Relaxed surfaces of ThRbTiS4 (P4/nmm)

Miller indices refer to the conventional cell with roughly a = 4.8 Å, c = 15.1 Å. A slab's termination, or an adsorbate's site, needn't be the most stable one. Unless it was free, the lattice is the bulk crystal's, which may come from another functional.

A (001) slab (4 Rb, 16 S, 4 Th and 4 Ti atoms), relaxed in r2SCAN:
28
Lattice="6.732 0 0 0 6.732 0 0 0 28.5291" pbc="T T F"
S 0 1.683 7.967
Rb 3.366 1.683 8.034
Rb 0 5.049 8.034
S 3.366 5.049 7.967
Ti 0 1.683 10.161
Ti 3.366 5.049 10.161
S 1.683 0 10.915
S 5.049 0 10.915
S 1.683 3.366 10.915
S 5.049 3.366 10.915
Th 3.366 1.683 12.606
Th 0 5.049 12.606
S 1.683 0 14.265
S 5.049 0 14.265
S 1.683 3.366 14.265
S 5.049 3.366 14.265
Th 0 1.683 15.923
Th 3.366 5.049 15.923
S 1.683 0 17.614
S 5.049 0 17.614
S 1.683 3.366 17.614
S 5.049 3.366 17.614
Ti 3.366 1.683 18.368
Ti 0 5.049 18.368
Rb 0 1.683 20.495
Rb 3.366 5.049 20.495
S 3.366 1.683 20.562
S 0 5.049 20.562
